Relaxed structures from a DFT study of As on Si's site at the I3 (T2) stacking fault on (0001) in Si (P63/mmc)

They can include metastable forms, forms that only their symmetry keeps from distorting, and reference structures, such as a clean host or a free molecule. Many lattices were held, and may come from another functional. Learned potentials proposed many of the starting structures, and made any amorphous part.

A periodic cell with the fault and a point defect at one site (1 As and 239 Si atoms, charge +1), relaxed in r2SCAN:
240
Lattice="11.487 -6.632 0 0 13.264 0 0 0 31.6319" pbc="T T T"
Si 5.744 -3.316 0.022
Si 9.573 -3.316 0.022
Si 0 0 0.022
Si 3.829 0 0.022
Si 7.658 0 0.022
Si 1.915 3.316 0.022
Si 5.744 3.316 0.022
Si 9.573 3.316 0.022
Si 0 6.632 0.022
Si 3.829 6.632 0.022
Si 7.658 6.632 0.022
Si 1.915 9.948 0.022
Si 5.744 -3.316 2.391
Si 9.572 -3.316 2.391
Si 0 0 2.391
Si 3.829 0 2.391
Si 7.658 0 2.391
Si 1.915 3.316 2.39
Si 5.744 3.316 2.391
Si 9.573 3.316 2.391
Si 0 6.632 2.391
Si 3.829 6.632 2.391
Si 7.658 6.632 2.391
Si 1.915 9.948 2.391
Si 7.658 -4.421 3.188
Si 1.915 -1.105 3.188
Si 5.744 -1.105 3.188
Si 9.573 -1.105 3.188
Si 0 2.211 3.187
Si 3.83 2.211 3.187
Si 7.659 2.211 3.188
Si 1.915 5.527 3.188
Si 5.744 5.527 3.188
Si 9.573 5.527 3.188
Si 0 8.843 3.188
Si 3.83 8.843 3.188
Si 7.658 -4.422 5.557
Si 1.915 -1.105 5.556
Si 5.744 -1.105 5.557
Si 9.573 -1.105 5.557
Si 0 2.211 5.556
Si 3.83 2.211 5.556
Si 7.659 2.21 5.557
Si 1.915 5.527 5.556
Si 5.744 5.527 5.557
Si 9.573 5.526 5.556
Si 0 8.843 5.557
Si 3.83 8.843 5.557
Si 5.744 -3.316 6.355
Si 9.573 -3.316 6.354
Si 0 0 6.353
Si 3.83 0 6.353
Si 7.658 0 6.355
Si 1.915 3.316 6.353
Si 5.744 3.316 6.354
Si 9.573 3.316 6.355
Si 0.001 6.632 6.355
Si 3.829 6.632 6.355
Si 7.659 6.632 6.355
Si 1.915 9.948 6.354
Si 5.744 -3.316 8.724
Si 9.571 -3.316 8.722
Si 0 -0.001 8.721
Si 3.83 0 8.721
Si 7.658 0 8.724
Si 1.915 3.316 8.721
Si 5.746 3.317 8.722
Si 9.573 3.316 8.724
Si 0.001 6.631 8.724
Si 3.829 6.632 8.724
Si 7.659 6.632 8.724
Si 1.915 9.946 8.722
Si 7.658 -4.421 9.52
Si 1.915 -1.106 9.515
Si 5.743 -1.104 9.523
Si 9.573 -1.106 9.52
Si 0 2.211 9.515
Si 3.83 2.211 9.515
Si 7.659 2.211 9.52
Si 1.915 5.525 9.523
Si 5.744 5.527 9.52
Si 9.575 5.527 9.523
Si 0.001 8.842 9.52
Si 3.83 8.842 9.52
Si 7.657 -4.421 11.89
Si 11.48 -4.417 11.886
Si 5.748 -1.108 11.895
Si 9.572 -1.104 11.889
Si 3.838 2.215 11.886
Si 7.66 2.21 11.89
Si 1.915 5.53 11.895
Si 5.745 5.528 11.889
Si 9.57 5.524 11.895
Si 0 8.841 11.89
Si 3.831 8.841 11.89
Si 1.915 12.149 11.885
Si 9.568 -3.313 12.684
Si 0.007 0.003 12.67
Si 3.823 0.003 12.67
Si 7.659 0.002 12.688
Si 11.485 -0.001 12.688
Si 1.915 3.307 12.671
Si 5.749 3.319 12.685
Si 9.574 3.314 12.688
Si 3.832 6.631 12.688
Si 7.658 6.634 12.688
Si 1.915 9.942 12.685
Si 5.742 9.946 12.688
Si 5.747 -3.315 15.037
Si 9.566 -3.312 15.032
Si 3.884 -0.031 15.02
Si 7.66 -0.003 15.037
Si 5.752 3.32 15.033
Si 9.571 3.317 15.037
Si 1.915 3.377 15.02
Si 0.003 6.633 15.037
Si 3.828 6.633 15.037
Si 7.658 6.629 15.037
Si 11.435 6.602 15.02
Si 1.915 9.94 15.033
Si 9.562 -5.512 15.85
Si 7.656 -2.209 15.844
Si 11.469 -2.208 15.85
As 1.916 1.104 15.838
Si 5.756 1.119 15.85
Si 9.573 1.105 15.842
Si 3.848 4.423 15.85
Si 7.662 4.423 15.844
Si 1.915 7.734 15.844
Si 5.744 7.737 15.842
Si 0.008 11.037 15.85
Si 3.823 11.036 15.85
Si 9.565 -5.521 18.218
Si 7.658 -2.21 18.214
Si 11.479 -2.206 18.218
Si 5.753 1.111 18.219
Si 9.573 1.105 18.213
Si 3.838 4.427 18.218
Si 7.66 4.422 18.214
Si 1.915 7.736 18.214
Si 5.744 7.738 18.213
Si 0.001 11.043 18.219
Si 3.83 11.044 18.218
Si 1.915 1.105 18.277
Si 5.748 -3.318 19.012
Si 9.57 -3.314 19.015
Si 3.848 -0.01 19.006
Si 7.663 -0.002 19.012
Si 1.916 3.338 19.007
Si 5.748 3.319 19.015
Si 9.569 3.313 19.012
Si 0.001 6.636 19.012
Si 3.83 6.637 19.012
Si 7.655 6.63 19.012
Si 11.47 6.621 19.007
Si 1.915 9.944 19.015
Si 5.743 -3.317 21.362
Si 9.571 -3.315 21.365
Si 0.003 0.002 21.363
Si 3.827 0.002 21.362
Si 7.659 0.001 21.362
Si 1.915 3.313 21.363
Si 5.746 3.317 21.364
Si 9.573 3.316 21.362
Si -0.001 6.633 21.362
Si 3.83 6.632 21.362
Si 7.658 6.633 21.362
Si 1.915 9.946 21.364
Si 7.658 -4.421 22.157
Si 11.486 -4.42 22.155
Si 1.915 -1.107 22.155
Si 5.744 -1.105 22.152
Si 9.573 -1.104 22.156
Si 3.831 2.212 22.155
Si 7.659 2.211 22.157
Si 1.915 5.528 22.152
Si 5.744 5.528 22.157
Si 9.573 5.527 22.152
Si 0 8.843 22.157
Si 3.83 8.843 22.157
Si 7.658 -4.421 24.526
Si 1.915 -1.105 24.526
Si 5.743 -1.104 24.523
Si 9.573 -1.105 24.526
Si 0.001 2.211 24.526
Si 3.829 2.211 24.526
Si 7.659 2.211 24.526
Si 1.915 5.526 24.524
Si 5.744 5.527 24.526
Si 9.574 5.528 24.524
Si 0.001 8.843 24.526
Si 3.829 8.843 24.526
Si 5.744 -3.315 25.322
Si 9.572 -3.316 25.323
Si 0 0.001 25.322
Si 3.829 0 25.322
Si 7.658 0 25.322
Si 1.915 3.316 25.322
Si 5.744 3.316 25.322
Si 9.573 3.317 25.322
Si 0.001 6.632 25.322
Si 3.829 6.632 25.322
Si 7.659 6.632 25.322
Si 1.915 9.948 25.323
Si 5.744 -3.315 27.691
Si 9.573 -3.316 27.691
Si 0 0 27.691
Si 3.829 0 27.691
Si 7.658 0 27.691
Si 1.915 3.316 27.691
Si 5.744 3.316 27.691
Si 9.573 3.317 27.691
Si 0.001 6.632 27.691
Si 3.829 6.632 27.691
Si 7.658 6.632 27.691
Si 1.915 9.949 27.691
Si 7.659 -4.421 28.488
Si 1.915 -1.105 28.488
Si 5.744 -1.105 28.488
Si 9.573 -1.105 28.488
Si 0.001 2.211 28.488
Si 3.83 2.211 28.488
Si 7.658 2.211 28.488
Si 1.915 5.527 28.488
Si 5.744 5.527 28.488
Si 9.573 5.527 28.488
Si 0 8.843 28.488
Si 3.83 8.843 28.488
Si 7.658 -4.421 30.857
Si 1.915 -1.105 30.857
Si 5.744 -1.105 30.857
Si 9.573 -1.105 30.857
Si 0 2.211 30.857
Si 3.83 2.211 30.857
Si 7.658 2.211 30.857
Si 1.915 5.527 30.857
Si 5.744 5.527 30.857
Si 9.573 5.527 30.857
Si 0.001 8.843 30.857
Si 3.83 8.843 30.857

A periodic cell with the fault and a point defect at one site (1 As and 239 Si atoms, charge +1), relaxed in r2SCAN:
240
Lattice="11.487 -6.632 0 0 13.264 0 0 0 31.6319" pbc="T T T"
Si 5.743 -3.316 0.023
Si 9.572 -3.316 0.022
Si 0 0 0.022
Si 3.829 0 0.022
Si 7.658 0 0.022
Si 1.915 3.316 0.022
Si 5.743 3.316 0.023
Si 9.572 3.316 0.022
Si 0 6.632 0.023
Si 3.829 6.632 0.022
Si 7.658 6.632 0.022
Si 1.914 9.948 0.022
Si 5.744 -3.316 2.391
Si 9.572 -3.316 2.391
Si 0 0 2.391
Si 3.829 0 2.391
Si 7.658 0 2.391
Si 1.915 3.316 2.391
Si 5.743 3.316 2.391
Si 9.573 3.316 2.391
Si 0 6.632 2.391
Si 3.829 6.632 2.391
Si 7.658 6.632 2.391
Si 1.914 9.948 2.391
Si 7.659 -4.421 3.188
Si 1.915 -1.105 3.188
Si 5.744 -1.105 3.188
Si 9.573 -1.105 3.188
Si 0 2.211 3.188
Si 3.829 2.211 3.188
Si 7.658 2.211 3.188
Si 1.915 5.527 3.188
Si 5.744 5.527 3.188
Si 9.573 5.527 3.188
Si 0 8.843 3.188
Si 3.829 8.843 3.188
Si 7.659 -4.421 5.558
Si 1.915 -1.106 5.557
Si 5.744 -1.105 5.557
Si 9.573 -1.105 5.557
Si 0 2.211 5.557
Si 3.829 2.211 5.558
Si 7.658 2.211 5.557
Si 1.915 5.527 5.557
Si 5.744 5.527 5.557
Si 9.573 5.527 5.557
Si 0 8.843 5.558
Si 3.83 8.843 5.557
Si 5.744 -3.316 6.354
Si 9.573 -3.316 6.355
Si 0 0 6.353
Si 3.829 0 6.355
Si 7.658 0 6.354
Si 1.914 3.316 6.355
Si 5.744 3.316 6.354
Si 9.573 3.316 6.355
Si 0 6.632 6.354
Si 3.829 6.632 6.354
Si 7.659 6.632 6.355
Si 1.915 9.948 6.355
Si 5.743 -3.315 8.722
Si 9.572 -3.315 8.724
Si 0 0 8.722
Si 3.831 0.001 8.724
Si 7.658 0 8.722
Si 1.916 3.317 8.724
Si 5.745 3.316 8.722
Si 9.573 3.315 8.724
Si 0 6.631 8.722
Si 3.829 6.632 8.722
Si 7.657 6.633 8.724
Si 1.915 9.947 8.724
Si 7.658 -4.42 9.52
Si 1.914 -1.105 9.518
Si 5.745 -1.106 9.521
Si 9.573 -1.104 9.521
Si 0.001 2.21 9.518
Si 3.831 2.211 9.52
Si 7.658 2.21 9.521
Si 1.915 5.528 9.521
Si 5.743 5.526 9.521
Si 9.574 5.528 9.518
Si 0.001 8.842 9.52
Si 3.83 8.842 9.521
Si 7.655 -4.419 11.889
Si 1.934 -1.116 11.892
Si 5.748 -1.107 11.89
Si 9.573 -1.1 11.89
Si 0.001 2.233 11.892
Si 3.834 2.213 11.889
Si 7.655 2.208 11.89
Si 1.915 5.532 11.89
Si 5.74 5.525 11.89
Si 9.554 5.516 11.893
Si 0.001 8.838 11.889
Si 3.834 8.84 11.89
Si 0 0 12.619
Si 5.743 -3.315 12.69
Si 9.565 -3.311 12.684
Si 3.838 0.005 12.684
Si 7.658 0 12.69
Si 1.923 3.321 12.684
Si 5.745 3.317 12.69
Si 9.573 3.307 12.684
Si 0 6.63 12.69
Si 3.83 6.632 12.69
Si 7.65 6.637 12.684
Si 1.915 9.939 12.684
Si 5.748 -3.318 15.039
Si 9.58 -3.298 15.032
As 0.001 0 15.036
Si 3.841 -0.014 15.032
Si 7.659 0.001 15.041
Si 1.908 3.334 15.032
Si 5.741 3.315 15.039
Si 9.555 3.314 15.032
Si 0.001 6.637 15.039
Si 3.83 6.632 15.04
Si 7.648 6.618 15.032
Si 1.934 9.946 15.032
Si 3.837 -2.215 15.848
Si 7.657 -2.212 15.845
Si 5.743 1.108 15.845
Si 9.575 1.105 15.845
Si 0.001 4.43 15.848
Si 3.831 4.42 15.845
Si 7.652 4.418 15.848
Si 1.913 7.737 15.845
Si 5.744 7.74 15.845
Si 9.523 -5.497 15.858
Si 1.965 1.135 15.859
Si 0.001 10.995 15.859
Si 9.572 -5.526 18.229
Si 3.832 -2.212 18.217
Si 7.657 -2.21 18.216
Si 1.915 1.106 18.229
Si 5.745 1.106 18.216
Si 9.573 1.104 18.216
Si 0 4.425 18.217
Si 3.831 4.422 18.216
Si 7.656 4.42 18.217
Si 1.915 7.736 18.216
Si 5.743 7.738 18.216
Si 0.001 11.053 18.229
Si 5.746 -3.317 19.012
Si 9.573 -3.309 19.012
Si 0.001 0 19.012
Si 3.835 -0.003 19.012
Si 7.659 0 19.011
Si 1.915 3.323 19.012
Si 5.743 3.315 19.012
Si 9.568 3.313 19.012
Si 0.001 6.634 19.012
Si 3.83 6.632 19.011
Si 7.653 6.629 19.011
Si 1.921 9.945 19.011
Si 5.743 -3.316 21.362
Si 9.572 -3.316 21.363
Si 0 0 21.366
Si 3.829 0.001 21.363
Si 7.658 0 21.361
Si 1.915 3.315 21.363
Si 5.744 3.316 21.362
Si 9.573 3.316 21.363
Si 0 6.632 21.362
Si 3.829 6.632 21.361
Si 7.658 6.633 21.363
Si 1.914 9.948 21.363
Si 7.658 -4.421 22.156
Si 1.916 -1.106 22.155
Si 5.744 -1.105 22.155
Si 9.572 -1.105 22.155
Si 0 2.212 22.155
Si 3.83 2.211 22.156
Si 7.658 2.21 22.155
Si 1.915 5.527 22.155
Si 5.743 5.527 22.155
Si 9.571 5.526 22.155
Si 0 8.842 22.156
Si 3.829 8.842 22.155
Si 7.658 -4.421 24.526
Si 1.914 -1.105 24.526
Si 5.743 -1.105 24.525
Si 9.573 -1.106 24.525
Si 0 2.21 24.526
Si 3.829 2.211 24.526
Si 7.658 2.211 24.525
Si 1.915 5.526 24.525
Si 5.744 5.527 24.525
Si 9.573 5.527 24.526
Si 0 8.843 24.526
Si 3.829 8.843 24.525
Si 5.743 -3.316 25.322
Si 9.572 -3.316 25.322
Si 0 0 25.323
Si 3.829 0 25.323
Si 7.658 0 25.322
Si 1.914 3.316 25.323
Si 5.744 3.316 25.322
Si 9.572 3.316 25.322
Si 0 6.632 25.322
Si 3.829 6.632 25.322
Si 7.658 6.632 25.323
Si 1.914 9.948 25.322
Si 5.743 -3.316 27.691
Si 9.572 -3.316 27.691
Si 0 0 27.691
Si 3.829 0 27.691
Si 7.658 0 27.691
Si 1.914 3.316 27.691
Si 5.743 3.316 27.691
Si 9.572 3.316 27.691
Si 0 6.632 27.691
Si 3.829 6.632 27.691
Si 7.658 6.632 27.691
Si 1.914 9.948 27.691
Si 7.658 -4.421 28.488
Si 1.915 -1.105 28.488
Si 5.744 -1.105 28.488
Si 9.573 -1.105 28.488
Si 0 2.211 28.488
Si 3.829 2.211 28.488
Si 7.658 2.211 28.488
Si 1.915 5.527 28.488
Si 5.744 5.527 28.488
Si 9.573 5.527 28.488
Si 0 8.842 28.488
Si 3.829 8.843 28.488
Si 7.658 -4.421 30.857
Si 1.915 -1.105 30.857
Si 5.744 -1.105 30.857
Si 9.573 -1.105 30.857
Si 0 2.211 30.857
Si 3.829 2.211 30.857
Si 7.658 2.211 30.857
Si 1.915 5.527 30.857
Si 5.744 5.527 30.857
Si 9.573 5.527 30.857
Si 0 8.843 30.857
Si 3.829 8.843 30.857

A periodic cell with the fault and a point defect at one site (1 As and 239 Si atoms, charge +1), relaxed in r2SCAN:
240
Lattice="11.487 -6.632 0 0 13.264 0 0 0 31.6319" pbc="T T T"
Si 5.743 -3.316 0.021
Si 9.572 -3.316 0.02
Si -0.001 0 0.021
Si 3.828 0 0.021
Si 7.657 0 0.02
Si 1.914 3.316 0.02
Si 5.743 3.316 0.021
Si 9.572 3.316 0.02
Si -0.001 6.632 0.021
Si 3.828 6.632 0.02
Si 7.657 6.632 0.02
Si 1.914 9.948 0.021
Si 5.743 -3.316 2.389
Si 9.572 -3.316 2.389
Si -0.001 0 2.389
Si 3.828 0 2.389
Si 7.657 0 2.389
Si 1.914 3.316 2.389
Si 5.743 3.316 2.389
Si 9.572 3.316 2.389
Si -0.001 6.631 2.389
Si 3.828 6.632 2.389
Si 7.657 6.632 2.389
Si 1.914 9.948 2.389
Si 7.658 -4.422 3.186
Si 1.914 -1.105 3.186
Si 5.743 -1.105 3.187
Si 9.572 -1.106 3.186
Si 0 2.21 3.186
Si 3.828 2.211 3.186
Si 7.658 2.21 3.187
Si 1.914 5.526 3.186
Si 5.743 5.527 3.186
Si 9.572 5.526 3.186
Si 0 8.843 3.186
Si 3.828 8.843 3.187
Si 7.657 -4.421 5.555
Si 1.916 -1.106 5.556
Si 5.744 -1.105 5.555
Si 9.572 -1.105 5.555
Si 0 2.212 5.556
Si 3.829 2.211 5.555
Si 7.657 2.21 5.555
Si 1.915 5.527 5.555
Si 5.743 5.527 5.555
Si 9.571 5.526 5.556
Si 0 8.842 5.555
Si 3.829 8.842 5.555
Si 5.743 -3.316 6.353
Si 9.572 -3.316 6.353
Si 0 0 6.35
Si 3.829 0 6.353
Si 7.658 0 6.354
Si 1.915 3.316 6.353
Si 5.743 3.316 6.353
Si 9.572 3.315 6.353
Si 0 6.631 6.353
Si 3.829 6.632 6.354
Si 7.657 6.632 6.353
Si 1.914 9.947 6.353
Si 5.742 -3.315 8.721
Si 9.567 -3.313 8.721
Si 0 0 8.722
Si 3.834 0.003 8.722
Si 7.658 0 8.722
Si 1.92 3.319 8.721
Si 5.745 3.317 8.72
Si 9.572 3.31 8.721
Si 0 6.63 8.72
Si 3.829 6.632 8.722
Si 7.653 6.635 8.721
Si 1.914 9.942 8.722
Si 7.655 -4.42 9.52
Si 1.915 -1.106 9.508
Si 5.745 -1.106 9.522
Si 9.573 -1.104 9.522
Si 0 2.212 9.508
Si 3.832 2.212 9.521
Si 7.657 2.21 9.522
Si 1.915 5.528 9.522
Si 5.742 5.526 9.522
Si 9.572 5.526 9.508
Si 0 8.84 9.521
Si 3.83 8.842 9.522
Si 7.651 -4.417 11.888
Si 1.965 -1.135 11.877
Si 5.743 -1.107 11.891
Si 9.575 -1.104 11.891
Si 3.837 2.215 11.888
Si 7.656 2.212 11.891
Si 0 2.269 11.877
Si 1.913 5.528 11.891
Si 5.744 5.524 11.891
Si 9.522 5.498 11.877
Si 0 8.834 11.888
Si 3.831 8.844 11.891
Si 5.74 -3.314 12.698
Si 9.554 -3.314 12.705
As 0 0 12.699
Si 3.84 0.015 12.705
Si 7.658 0 12.696
Si 1.933 3.318 12.705
Si 5.747 3.318 12.698
Si 9.58 3.299 12.705
Si 0 6.628 12.698
Si 3.829 6.632 12.696
Si 7.647 6.647 12.705
Si 1.907 9.931 12.705
Si 5.745 -3.317 15.047
Si 7.659 0 15.046
Si 5.743 3.315 15.047
Si 0.001 6.634 15.047
Si 3.83 6.632 15.046
Si 9.573 -3.307 15.052
Si 0.001 0 15.116
Si 3.838 -0.004 15.052
Si 1.915 3.325 15.052
Si 9.565 3.312 15.052
Si 7.65 6.628 15.052
Si 1.923 9.944 15.052
Si 9.554 -5.516 15.843
Si 3.833 -2.213 15.847
Si 7.655 -2.208 15.846
Si 1.934 1.116 15.843
Si 5.748 1.107 15.846
Si 9.573 1.101 15.846
Si 0 4.426 15.847
Si 3.833 4.424 15.846
Si 7.654 4.419 15.847
Si 1.915 7.733 15.846
Si 5.74 7.739 15.846
Si 0 11.032 15.843
Si 9.574 -5.527 18.219
Si 3.83 -2.211 18.218
Si 7.658 -2.21 18.217
Si 1.914 1.105 18.219
Si 5.745 1.106 18.217
Si 9.573 1.104 18.217
Si 0 4.422 18.218
Si 3.83 4.422 18.217
Si 7.657 4.421 18.218
Si 1.915 7.736 18.217
Si 5.743 7.738 18.217
Si 0 11.055 18.219
Si 5.745 -3.316 19.011
Si 9.573 -3.314 19.009
Si 0.001 0 19.012
Si 3.831 -0.001 19.009
Si 7.659 0 19.011
Si 1.915 3.317 19.009
Si 5.743 3.316 19.011
Si 9.572 3.315 19.009
Si 0 6.633 19.011
Si 3.829 6.632 19.011
Si 7.657 6.632 19.009
Si 1.916 9.947 19.009
Si 5.743 -3.316 21.361
Si 9.572 -3.317 21.361
Si 0 0 21.363
Si 3.828 0 21.361
Si 7.658 0 21.361
Si 1.915 3.315 21.361
Si 5.743 3.316 21.361
Si 9.573 3.316 21.361
Si 0 6.631 21.361
Si 3.829 6.632 21.361
Si 7.658 6.632 21.36
Si 1.913 9.948 21.361
Si 7.658 -4.421 22.154
Si 1.915 -1.106 22.154
Si 5.743 -1.105 22.153
Si 9.572 -1.106 22.153
Si 0 2.211 22.154
Si 3.829 2.211 22.154
Si 7.658 2.21 22.153
Si 1.914 5.526 22.153
Si 5.744 5.527 22.153
Si 9.572 5.526 22.153
Si 0 8.842 22.154
Si 3.829 8.843 22.153
Si 7.658 -4.422 24.524
Si 1.914 -1.106 24.524
Si 5.743 -1.105 24.524
Si 9.572 -1.106 24.524
Si 0 2.21 24.524
Si 3.829 2.21 24.524
Si 7.658 2.21 24.524
Si 1.914 5.526 24.524
Si 5.744 5.527 24.524
Si 9.572 5.526 24.524
Si 0 8.842 24.524
Si 3.828 8.843 24.524
Si 5.743 -3.316 25.32
Si 9.572 -3.317 25.321
Si 0 0 25.32
Si 3.829 0 25.321
Si 7.658 0 25.32
Si 1.914 3.316 25.321
Si 5.743 3.316 25.32
Si 9.572 3.316 25.321
Si 0 6.631 25.32
Si 3.829 6.632 25.32
Si 7.658 6.632 25.321
Si 1.914 9.948 25.321
Si 5.743 -3.316 27.689
Si 9.572 -3.316 27.689
Si -0.001 0 27.689
Si 3.828 0 27.689
Si 7.657 0 27.689
Si 1.914 3.316 27.689
Si 5.743 3.316 27.689
Si 9.572 3.316 27.689
Si -0.001 6.631 27.689
Si 3.828 6.632 27.689
Si 7.657 6.632 27.689
Si 1.914 9.948 27.69
Si 7.658 -4.422 28.486
Si 1.914 -1.106 28.486
Si 5.743 -1.106 28.486
Si 9.572 -1.106 28.486
Si 0 2.21 28.486
Si 3.829 2.21 28.486
Si 7.658 2.21 28.486
Si 1.914 5.526 28.486
Si 5.743 5.526 28.486
Si 9.572 5.526 28.486
Si 0 8.842 28.486
Si 3.829 8.842 28.486
Si 7.657 -4.422 30.855
Si 1.914 -1.106 30.855
Si 5.743 -1.106 30.855
Si 9.572 -1.105 30.855
Si 0 2.21 30.855
Si 3.829 2.21 30.855
Si 7.657 2.21 30.855
Si 1.914 5.527 30.855
Si 5.743 5.526 30.855
Si 9.572 5.526 30.855
Si 0 8.842 30.855
Si 3.829 8.842 30.855

A periodic cell with the fault and a point defect at one site (1 As and 239 Si atoms, charge +1), relaxed in r2SCAN:
240
Lattice="11.487 -6.632 0 0 13.264 0 0 0 31.6319" pbc="T T T"
Si 5.744 -3.316 0.02
Si 9.573 -3.317 0.02
Si 0.001 0 0.02
Si 3.829 -0.001 0.02
Si 7.658 -0.001 0.02
Si 1.915 3.315 0.02
Si 5.744 3.315 0.02
Si 9.573 3.315 0.02
Si 0 6.631 0.02
Si 3.829 6.631 0.02
Si 7.658 6.631 0.02
Si 1.915 9.948 0.02
Si 5.744 -3.317 2.388
Si 9.573 -3.317 2.388
Si 0.001 -0.001 2.389
Si 3.83 -0.001 2.389
Si 7.658 -0.001 2.389
Si 1.915 3.315 2.389
Si 5.744 3.315 2.389
Si 9.573 3.315 2.388
Si 0.001 6.631 2.389
Si 3.83 6.631 2.389
Si 7.659 6.631 2.388
Si 1.915 9.947 2.388
Si 7.659 -4.422 3.185
Si 1.916 -1.106 3.187
Si 5.744 -1.106 3.186
Si 9.573 -1.106 3.185
Si 0.001 2.21 3.187
Si 3.83 2.21 3.186
Si 7.659 2.21 3.186
Si 1.915 5.525 3.187
Si 5.745 5.526 3.186
Si 9.573 5.526 3.185
Si 0.001 8.842 3.185
Si 3.83 8.842 3.185
Si 7.66 -4.422 5.554
Si 5.746 -1.107 5.556
Si 9.575 -1.107 5.553
Si 0 2.209 5.556
Si 3.83 2.21 5.556
Si 7.66 2.209 5.556
Si 1.916 5.527 5.556
Si 5.745 5.527 5.556
Si 9.572 5.525 5.553
Si 0.001 8.842 5.554
Si 3.83 8.844 5.553
Si 1.915 12.157 5.556
Si 5.745 -3.318 6.353
Si 9.573 -3.317 6.353
Si 3.83 0 6.353
Si 7.661 -0.002 6.351
Si 1.916 3.314 6.353
Si 5.744 3.315 6.353
Si 9.574 3.315 6.353
Si 0.001 6.631 6.353
Si 3.83 6.633 6.351
Si 7.66 6.632 6.353
Si 1.915 9.946 6.353
Si -0.001 13.262 6.351
Si 9.57 -3.315 8.72
Si 3.83 -0.023 8.726
Si 7.663 -0.003 8.718
Si 11.484 0.002 8.72
Si 1.896 3.326 8.726
Si 5.763 3.326 8.726
Si 9.578 3.317 8.72
Si 3.83 6.636 8.717
Si 7.663 6.634 8.72
Si 11.484 6.628 8.718
Si 1.915 9.942 8.72
Si 5.745 9.943 8.721
Si 7.659 -4.422 9.524
Si 11.479 -4.428 9.52
Si 5.753 -1.111 9.52
Si 9.575 -1.107 9.524
Si 3.83 2.21 9.458
Si 7.668 2.205 9.52
Si 1.916 5.536 9.52
Si 5.744 5.536 9.519
Si 9.572 5.525 9.524
Si 0.001 8.842 9.524
Si 3.83 8.843 9.524
Si 1.907 12.153 9.52
Si 7.658 -4.422 11.892
Si 11.476 -4.436 11.886
Si 5.763 -1.109 11.887
Si 9.577 -1.108 11.893
As 3.83 2.21 11.896
Si 7.671 2.195 11.886
Si 1.922 5.544 11.886
Si 5.737 5.544 11.886
Si 9.57 5.524 11.892
Si 0.001 8.842 11.892
Si 3.83 8.846 11.892
Si 1.897 12.155 11.887
Si 9.572 -3.314 12.699
Si 3.829 -0.063 12.715
Si 7.666 -0.005 12.703
Si 11.485 -0.001 12.699
Si 1.861 3.347 12.715
Si 5.798 3.347 12.715
Si 9.574 3.318 12.699
Si 3.83 6.64 12.702
Si 7.661 6.631 12.699
Si 11.48 6.627 12.703
Si 1.916 9.945 12.699
Si 5.742 9.945 12.699
Si 5.746 -3.315 15.048
Si 9.572 -3.318 15.047
Si 9.573 3.313 15.047
Si 0.002 6.633 15.048
Si 7.657 6.634 15.047
Si 1.913 9.949 15.047
Si 3.829 0.007 15.065
Si 7.664 -0.003 15.051
Si 1.921 3.312 15.065
Si 5.738 3.312 15.065
Si 3.83 6.638 15.05
Si 11.482 6.629 15.051
Si 7.66 -2.212 15.845
Si 11.484 -2.209 15.84
Si 1.907 1.101 15.848
Si 5.752 1.101 15.848
Si 9.575 1.105 15.845
Si 3.829 4.43 15.848
Si 7.662 4.423 15.84
Si 1.914 7.739 15.845
Si 5.744 7.739 15.845
Si 9.571 7.737 15.845
Si 3.829 11.049 15.84
Si -0.001 11.051 15.845
Si 9.572 -5.527 18.216
Si 3.829 -2.209 18.214
Si 7.659 -2.211 18.216
Si 1.914 1.105 18.22
Si 5.744 1.105 18.22
Si 9.573 1.105 18.216
Si 0.001 4.42 18.214
Si 3.829 4.422 18.22
Si 7.656 4.421 18.214
Si 11.486 4.421 18.216
Si 1.914 7.738 18.216
Si 5.743 7.738 18.216
Si 5.744 -3.315 19.008
Si 9.573 -3.316 19.008
Si 3.829 0 19.01
Si 7.659 -0.001 19.01
Si 1.914 3.316 19.01
Si 5.744 3.316 19.01
Si 9.571 3.316 19.008
Si 0.001 6.632 19.008
Si 3.829 6.634 19.01
Si 7.657 6.632 19.008
Si 11.485 6.631 19.009
Si 1.914 9.949 19.008
Si 5.742 -3.316 21.359
Si 9.573 -3.316 21.359
Si -0.001 0 21.36
Si 3.828 -0.001 21.361
Si 7.658 0 21.36
Si 1.914 3.316 21.361
Si 5.743 3.316 21.361
Si 9.571 3.316 21.359
Si -0.001 6.631 21.359
Si 3.828 6.632 21.36
Si 7.657 6.631 21.359
Si 1.914 9.948 21.359
Si 7.658 -4.421 22.151
Si 1.914 -1.106 22.153
Si 5.743 -1.106 22.153
Si 9.572 -1.106 22.153
Si -0.001 2.21 22.153
Si 3.829 2.21 22.153
Si 7.658 2.21 22.153
Si 1.914 5.527 22.153
Si 5.743 5.527 22.153
Si 9.572 5.527 22.153
Si -0.001 8.843 22.151
Si 3.828 8.843 22.153
Si 7.658 -4.422 24.522
Si 1.914 -1.106 24.523
Si 5.744 -1.106 24.523
Si 9.573 -1.106 24.523
Si 0 2.21 24.523
Si 3.829 2.21 24.523
Si 7.658 2.21 24.523
Si 1.914 5.526 24.523
Si 5.743 5.526 24.523
Si 9.572 5.526 24.523
Si 0 8.842 24.522
Si 3.829 8.842 24.523
Si 5.743 -3.317 25.32
Si 9.572 -3.317 25.32
Si 0 0 25.32
Si 3.829 0 25.32
Si 7.658 0 25.32
Si 1.914 3.316 25.32
Si 5.743 3.316 25.32
Si 9.572 3.316 25.32
Si 0 6.632 25.32
Si 3.829 6.632 25.32
Si 7.658 6.632 25.32
Si 1.914 9.948 25.32
Si 5.743 -3.317 27.688
Si 9.572 -3.317 27.689
Si 0 0 27.688
Si 3.829 -0.001 27.688
Si 7.658 -0.001 27.689
Si 1.914 3.315 27.689
Si 5.743 3.315 27.688
Si 9.573 3.315 27.689
Si 0 6.632 27.688
Si 3.829 6.631 27.688
Si 7.658 6.631 27.688
Si 1.914 9.947 27.688
Si 7.658 -4.422 28.486
Si 1.915 -1.106 28.486
Si 5.744 -1.106 28.486
Si 9.573 -1.106 28.486
Si 0 2.21 28.486
Si 3.829 2.21 28.486
Si 7.658 2.21 28.486
Si 1.915 5.526 28.486
Si 5.744 5.526 28.485
Si 9.573 5.526 28.486
Si 0 8.842 28.486
Si 3.829 8.842 28.486
Si 7.658 -4.422 30.855
Si 1.915 -1.106 30.854
Si 5.744 -1.106 30.854
Si 9.573 -1.106 30.855
Si 0.001 2.21 30.854
Si 3.83 2.21 30.855
Si 7.659 2.21 30.855
Si 1.915 5.526 30.854
Si 5.744 5.526 30.854
Si 9.573 5.526 30.855
Si 0.001 8.842 30.855
Si 3.83 8.842 30.855
